Relaxed structures from a DFT study of Sb on S's site in free-standing monolayer 1T-SnS2

They can include metastable forms and reference structures, such as a clean host or a free molecule. Learned potentials proposed many of the starting structures, and made any amorphous part.

A slab (S127SbSn64, net moment 1 μB), relaxed in r2SCAN+rVV10:
192
Lattice="29.2413 0 0 -14.6207 25.3237 0 0 0 19" pbc="T T F"
S 5.467 1.051 7.744
S 9.134 1.058 7.715
S 12.799 1.058 7.716
S 16.463 1.055 7.747
S 3.689 4.239 7.696
S 7.312 4.218 7.718
S 10.967 4.219 7.715
S 14.629 4.217 7.727
S 1.816 7.373 7.74
S 5.482 7.387 7.715
S 9.137 7.384 7.709
S 12.795 7.383 7.711
S 16.454 7.377 7.724
S 20.111 7.369 7.747
S -3.658 10.543 7.697
S -0.002 10.544 7.7
S 3.655 10.546 7.707
S 14.619 10.55 7.706
S 18.274 10.543 7.704
S 21.927 10.538 7.7
S 7.311 10.552 7.707
S 10.965 10.553 7.707
S -5.485 13.713 7.664
S -1.824 13.715 7.669
S 1.834 13.718 7.685
S 5.488 13.721 7.705
S 9.14 13.726 7.718
S 12.79 13.725 7.718
S 16.441 13.72 7.702
S 20.096 13.713 7.678
S -7.314 16.884 7.666
S -3.652 16.886 7.659
S 0.01 16.888 7.676
S 3.666 16.892 7.707
S 7.318 16.896 7.738
S 14.611 16.898 7.743
S 18.264 16.887 7.699
S -9.146 20.051 7.7
S -5.483 20.053 7.674
S -1.819 20.056 7.679
S 1.842 20.058 7.711
S -7.317 23.216 7.706
S -3.651 23.219 7.693
S 0.013 23.22 7.714
S 1.805 1.023 7.787
S 20.123 1.052 7.805
S -0.039 4.216 7.786
S 18.291 4.212 7.763
S 21.954 4.204 7.82
S -1.842 7.375 7.754
S 23.759 7.362 7.766
S 10.966 16.901 7.755
S 5.497 20.062 7.758
S 9.145 20.068 7.8
S 12.791 20.078 7.816
S 16.429 20.061 7.765
S -10.981 23.207 7.757
S 3.673 23.221 7.761
S 7.327 23.224 7.822
S 27.404 1.05 7.937
S 23.777 1.054 7.884
S 25.622 4.183 7.903
S 10.974 23.231 7.883
S 14.607 23.264 7.903
Sn 1.884 3.198 9.082
Sn -7.312 12.665 9.142
Sn -3.657 12.666 9.137
Sn -0.001 12.668 9.146
Sn -9.135 15.824 9.142
Sn -5.482 15.828 9.123
Sn -1.827 15.83 9.128
Sn -7.307 18.989 9.141
Sn -3.652 18.992 9.132
Sn 14.623 -0.001 9.19
Sn 18.276 0 9.239
Sn 5.506 3.16 9.194
Sn 9.146 3.164 9.184
Sn 12.796 3.165 9.185
Sn 16.447 3.165 9.212
Sn -0.019 6.34 9.231
Sn 7.316 6.334 9.18
Sn 10.968 6.332 9.177
Sn 14.621 6.331 9.186
Sn 18.274 6.332 9.211
Sn 21.926 6.333 9.249
Sn 3.662 6.354 9.191
Sn -5.489 9.508 9.182
Sn -1.833 9.505 9.18
Sn 1.823 9.506 9.178
Sn 5.485 9.505 9.177
Sn 9.14 9.498 9.173
Sn 12.793 9.497 9.173
Sn 16.447 9.496 9.176
Sn 20.1 9.497 9.181
Sn 3.654 12.667 9.162
Sn 7.311 12.664 9.175
Sn 10.966 12.662 9.18
Sn 14.62 12.661 9.173
Sn 18.275 12.661 9.158
Sn 1.828 15.831 9.151
Sn 5.483 15.829 9.181
Sn 9.137 15.827 9.202
Sn 12.793 15.825 9.205
Sn 16.448 15.824 9.179
Sn -10.958 18.982 9.183
Sn 0.002 18.994 9.151
Sn 3.656 18.994 9.19
Sn 7.31 18.993 9.232
Sn 14.62 18.988 9.246
Sn -9.133 22.15 9.185
Sn -5.478 22.154 9.153
Sn -1.824 22.157 9.158
Sn 1.83 22.159 9.194
Sn 5.484 22.159 9.247
Sn -10.967 25.303 9.234
Sn -7.304 25.315 9.185
Sn -3.651 25.32 9.171
Sn 21.931 0 9.308
Sn 20.098 3.165 9.263
Sn 23.747 3.163 9.344
Sn -3.667 6.354 9.27
Sn 10.962 18.988 9.257
Sn -12.779 22.137 9.271
Sn 12.786 22.15 9.342
Sn 9.138 22.158 9.305
Sn 25.591 0.003 9.388
Sn -1.824 3.177 9.428
Sn -14.609 25.321 9.428
S 10.965 2.106 10.647
S 5.481 5.276 10.647
S 9.138 5.277 10.646
S 12.787 5.277 10.648
S 7.31 8.443 10.642
S 10.963 8.442 10.639
S 14.616 8.446 10.644
S -5.487 11.635 10.618
S -1.829 11.629 10.619
S 1.826 11.622 10.627
S 5.478 11.61 10.637
S 9.135 11.602 10.641
S 12.793 11.602 10.64
S 16.45 11.609 10.634
S 20.105 11.62 10.624
S -7.304 14.776 10.6
S -3.656 14.779 10.594
S -0.006 14.778 10.606
S 3.646 14.771 10.63
S 18.287 14.767 10.623
S -9.117 17.918 10.62
S -5.476 17.932 10.596
S -1.832 17.934 10.601
S 1.815 17.931 10.629
S -7.293 21.09 10.624
S -3.653 21.094 10.612
S -0.011 21.094 10.633
S -5.471 24.259 10.635
S -1.832 24.26 10.639
S 3.643 2.129 10.663
S 7.32 2.107 10.659
S 14.607 2.108 10.662
S 18.248 2.113 10.705
S 1.837 5.257 10.661
S 16.435 5.283 10.669
S 20.082 5.293 10.707
S -3.671 8.505 10.674
S 0.01 8.473 10.66
S 3.657 8.452 10.653
S 18.268 8.456 10.655
S 21.923 8.472 10.668
S 7.302 14.761 10.652
S 10.963 14.757 10.661
S 14.628 14.759 10.651
S 5.468 17.923 10.666
S 9.126 17.911 10.697
S 12.796 17.91 10.702
S 16.47 17.915 10.666
S -10.92 21.057 10.676
S 3.636 21.091 10.676
S 7.289 21.081 10.728
S -9.107 24.262 10.665
S 1.809 24.261 10.674
S 5.455 24.259 10.731
S 21.882 2.118 10.773
S 23.74 5.314 10.754
S -1.849 5.417 10.77
S 10.948 21.056 10.769
S 14.644 21.067 10.752
S -12.683 24.179 10.771
S 9.106 24.249 10.799
S 25.503 2.105 10.869
S 12.747 24.199 10.868
Sb 0.023 2.124 11.341

A slab (S71SbSn36, charge -1), relaxed in rev-vdW-DF2:
108
Lattice="22.0974 0 0 -11.0487 19.1369 0 0 0 19" pbc="T T F"
S 9.204 1.066 7.7
S 12.894 1.066 7.7
S 11.048 4.258 7.717
S 9.201 7.44 7.735
S 12.895 7.44 7.734
S -3.683 10.627 7.705
S 0 10.625 7.703
S 3.683 10.627 7.707
S 7.369 10.629 7.722
S 11.048 10.638 7.736
S 14.728 10.629 7.72
S -5.528 13.822 7.703
S -1.843 13.819 7.677
S 1.844 13.818 7.678
S 5.528 13.822 7.705
S -3.688 17.013 7.697
S 0 17.012 7.674
S 3.688 17.012 7.698
S 1.859 1.053 7.84
S 5.518 1.067 7.765
S 16.581 1.067 7.766
S 20.237 1.053 7.841
S 0 4.275 7.843
S 7.345 4.253 7.752
S 14.752 4.253 7.751
S -1.84 7.435 7.77
S 1.842 7.435 7.771
S 5.513 7.425 7.755
S 16.583 7.425 7.753
S 9.216 13.838 7.754
S 12.88 13.838 7.753
S -7.373 17.014 7.766
S 7.372 17.014 7.768
S 3.634 4.226 7.866
S 18.464 4.225 7.865
S 11.049 17.066 7.865
Sn 7.365 -0.001 9.199
Sn 11.049 0 9.168
Sn 14.733 -0.001 9.2
Sn 9.21 3.185 9.2
Sn 12.887 3.185 9.2
Sn 7.361 6.376 9.236
Sn 11.049 6.379 9.212
Sn 14.736 6.377 9.235
Sn -5.522 9.573 9.204
Sn -1.84 9.568 9.206
Sn 1.84 9.568 9.207
Sn 5.521 9.573 9.206
Sn 9.207 9.568 9.215
Sn 12.89 9.568 9.214
Sn -7.361 12.758 9.203
Sn -3.682 12.758 9.173
Sn 0 12.757 9.162
Sn 3.682 12.758 9.175
Sn 7.36 12.758 9.205
Sn 11.049 12.763 9.237
Sn -5.524 15.949 9.201
Sn -1.842 15.948 9.158
Sn 1.842 15.948 9.159
Sn 5.524 15.948 9.203
Sn 3.677 0.004 9.289
Sn 18.422 0.004 9.292
Sn 5.531 3.176 9.281
Sn 16.565 3.177 9.28
Sn -3.675 6.392 9.282
Sn 0.001 6.371 9.295
Sn 3.676 6.392 9.284
Sn -9.193 15.947 9.281
Sn 9.192 15.948 9.282
Sn 0.001 0.015 9.402
Sn -1.829 3.182 9.405
Sn 1.827 3.181 9.405
S 0 14.885 10.641
S 7.425 2.118 10.707
S 11.049 2.117 10.671
S 14.673 2.118 10.708
S 5.551 5.33 10.747
S 9.22 5.313 10.697
S 12.878 5.313 10.696
S 16.547 5.33 10.745
S 7.37 8.516 10.7
S 11.049 8.504 10.698
S 14.727 8.517 10.698
S -3.706 8.56 10.711
S 0 8.557 10.712
S 3.705 8.56 10.714
S -5.516 11.7 10.675
S -1.84 11.715 10.661
S 1.839 11.715 10.662
S 5.516 11.699 10.677
S 9.199 11.685 10.7
S 12.899 11.685 10.699
S -7.329 14.839 10.709
S 7.329 14.838 10.711
S -3.664 14.877 10.658
S 3.664 14.877 10.66
S 11.049 14.855 10.746
S -5.478 18.048 10.706
S 5.478 18.048 10.708
S -1.825 18.063 10.656
S 1.825 18.063 10.657
S 3.822 2.088 10.818
S 18.274 2.089 10.819
S -1.879 5.455 10.821
S 1.879 5.454 10.822
S -9.105 17.973 10.817
S 9.106 17.973 10.819
Sb 0 2.126 11.326

A slab (S127SbSn64, charge -1), relaxed in r2SCAN+rVV10:
192
Lattice="29.2413 0 0 -14.6207 25.3237 0 0 0 19" pbc="T T F"
S 9.135 1.053 7.726
S 12.792 1.054 7.691
S 16.449 1.054 7.691
S 20.106 1.053 7.726
S 10.958 4.218 7.706
S 14.621 4.219 7.688
S 18.283 4.219 7.708
S 9.125 7.378 7.719
S 12.789 7.383 7.688
S 16.453 7.383 7.688
S 20.116 7.378 7.718
S -3.652 10.549 7.719
S 0.001 10.549 7.729
S 3.652 10.549 7.72
S 7.305 10.545 7.702
S 10.961 10.548 7.686
S 18.28 10.548 7.686
S 21.936 10.545 7.702
S 14.621 10.551 7.679
S -5.481 13.717 7.683
S -1.827 13.716 7.688
S 1.827 13.716 7.688
S 5.481 13.717 7.683
S 9.137 13.718 7.683
S 12.793 13.722 7.686
S 16.448 13.722 7.686
S 20.104 13.718 7.683
S -7.31 16.885 7.685
S -3.655 16.884 7.675
S 0 16.883 7.672
S 3.655 16.884 7.675
S 7.31 16.885 7.685
S 10.968 16.891 7.704
S 14.62 16.898 7.717
S 18.273 16.891 7.703
S -5.483 20.05 7.692
S -1.828 20.049 7.675
S 1.828 20.049 7.675
S 5.484 20.05 7.692
S -9.138 20.053 7.722
S 9.138 20.052 7.724
S -7.312 23.215 7.733
S -3.656 23.214 7.694
S 0 23.213 7.681
S 3.656 23.214 7.694
S 7.312 23.215 7.735
S 5.481 1.055 7.8
S 23.762 1.054 7.802
S 7.289 4.215 7.77
S 21.952 4.215 7.769
S -1.825 7.383 7.797
S 1.827 7.383 7.798
S 5.468 7.369 7.768
S 23.773 7.369 7.766
S 12.799 20.07 7.769
S 16.441 20.069 7.768
S -10.967 23.216 7.799
S 10.966 23.216 7.801
S 1.845 1.045 7.881
S 27.396 1.045 7.882
S 0 4.24 7.88
S 3.61 4.194 7.895
S 25.632 4.193 7.894
S 14.621 23.266 7.895
Sn 12.793 9.496 9.148
Sn 16.448 9.496 9.148
Sn 10.965 12.662 9.148
Sn 14.621 12.662 9.147
Sn 18.276 12.662 9.148
Sn -5.482 15.828 9.144
Sn -1.827 15.828 9.141
Sn 1.827 15.828 9.141
Sn 5.482 15.828 9.144
Sn -3.654 18.993 9.144
Sn 0 18.993 9.137
Sn 3.654 18.993 9.144
Sn -1.827 22.158 9.146
Sn 1.827 22.158 9.146
Sn 7.313 -0.001 9.218
Sn 10.968 -0.001 9.167
Sn 14.621 -0.001 9.151
Sn 18.274 -0.001 9.167
Sn 21.929 -0.001 9.219
Sn 9.143 3.162 9.196
Sn 12.795 3.164 9.159
Sn 16.446 3.164 9.159
Sn 20.097 3.162 9.196
Sn 7.307 6.329 9.222
Sn 10.964 6.331 9.168
Sn 14.621 6.331 9.151
Sn 18.277 6.331 9.17
Sn 21.935 6.329 9.221
Sn -5.483 9.503 9.191
Sn -1.828 9.499 9.212
Sn 1.828 9.499 9.214
Sn 5.482 9.503 9.192
Sn 9.137 9.495 9.167
Sn 20.104 9.495 9.167
Sn -7.31 12.664 9.152
Sn -3.656 12.664 9.16
Sn 0 12.663 9.164
Sn 3.656 12.664 9.16
Sn 7.31 12.664 9.152
Sn -9.136 15.826 9.153
Sn 9.136 15.826 9.153
Sn 12.793 15.828 9.167
Sn 16.448 15.828 9.166
Sn -10.96 18.99 9.193
Sn -7.309 18.991 9.163
Sn 7.309 18.991 9.164
Sn 10.96 18.99 9.194
Sn 14.621 18.997 9.221
Sn -9.136 22.157 9.216
Sn -5.482 22.158 9.17
Sn 5.482 22.158 9.17
Sn 9.136 22.157 9.218
Sn 3.652 0.002 9.305
Sn 25.591 0.003 9.309
Sn 5.491 3.154 9.291
Sn 23.749 3.154 9.29
Sn -3.649 6.345 9.287
Sn 0.001 6.326 9.304
Sn 3.65 6.344 9.289
Sn -12.779 22.156 9.289
Sn 12.778 22.156 9.29
Sn 0.001 0.015 9.426
Sn -1.815 3.158 9.426
Sn 1.814 3.158 9.426
S 10.995 2.109 10.639
S 14.621 2.109 10.621
S 18.246 2.108 10.639
S 12.803 5.279 10.623
S 16.438 5.279 10.623
S 10.978 8.449 10.626
S 14.621 8.445 10.613
S 18.263 8.449 10.626
S -5.496 11.634 10.633
S -1.833 11.64 10.643
S 1.833 11.64 10.644
S 5.495 11.634 10.633
S 9.145 11.615 10.619
S 12.795 11.606 10.612
S 16.446 11.606 10.612
S 20.097 11.615 10.619
S -7.309 14.773 10.614
S -3.655 14.784 10.613
S 0 14.787 10.613
S 3.655 14.784 10.613
S 7.309 14.773 10.614
S 10.962 14.762 10.619
S 14.621 14.757 10.624
S 18.279 14.762 10.619
S -9.121 17.912 10.634
S -5.473 17.931 10.615
S -1.824 17.938 10.605
S 1.824 17.938 10.605
S 5.473 17.931 10.615
S 9.121 17.912 10.635
S -7.284 21.081 10.647
S -3.642 21.094 10.618
S 0 21.098 10.608
S 3.642 21.095 10.619
S 7.284 21.081 10.649
S -5.451 24.256 10.65
S -1.817 24.262 10.62
S 1.817 24.262 10.62
S 7.383 2.106 10.699
S 21.858 2.106 10.699
S 5.522 5.299 10.731
S 9.167 5.283 10.66
S 20.074 5.283 10.659
S 23.72 5.299 10.729
S -3.687 8.507 10.693
S 0 8.502 10.703
S 3.687 8.507 10.696
S 7.33 8.464 10.657
S 21.911 8.465 10.656
S 12.784 17.908 10.658
S 16.458 17.908 10.657
S -10.925 21.042 10.696
S 10.925 21.042 10.698
S 14.621 21.058 10.73
S -9.086 24.238 10.706
S 9.086 24.238 10.708
S 5.451 24.256 10.65
S 3.797 2.077 10.812
S 25.444 2.079 10.813
S -1.871 5.416 10.81
S 1.871 5.415 10.811
S -12.694 24.162 10.811
S 12.695 24.161 10.813
Sb 0 2.111 11.328
